Relaxed crystal structures

Cu2MgGeTe4 (Pmn21), relaxed in r2SCAN+rVV10:
{"group": "Pmn2_1", "cell": {"a": 8.627, "b": 7.365, "c": 7.057}, "sites": [["Cu", "4b", 0.2521, 0.3281, 0], ["Mg", "2a", 0, 0.8426, 0.9941], ["Ge", "2a", 0, 0.1715, 0.4957], ["Te", "4b", 0.2395, 0.3482, 0.3623], ["Te", "2a", 0, 0.199, 0.8672], ["Te", "2a", 0, 0.8313, 0.3901]]}

Cu2MgSiTe4 (P-42m), relaxed in r2SCAN+rVV10:
{"group": "P-42m", "cell": {"a": 6.071, "c": 5.949}, "sites": [["Mg", "1a", 0, 0, 0], ["Si", "1d", 0.5, 0.5, 0], ["Cu", "2f", 0.5, 0, 0.5], ["Te", "4n", 0.2625, 0.2625, 0.2626]]}

BaCu2SnTe4 (Ama2), relaxed in r2SCAN+rVV10:
{"group": "Ama2", "cell": {"a": 11.796, "b": 11.821, "c": 7.234}, "sites": [["Ba", "4a", 0, 0, 0], ["Cu", "8c", 0.1325, 0.2303, 0.3813], ["Sn", "4b", 0.25, 0.3497, 0.8852], ["Te", "4b", 0.25, 0.0667, 0.231], ["Te", "4b", 0.25, 0.4021, 0.2604], ["Te", "8c", 0.0683, 0.2364, 0.722]]}
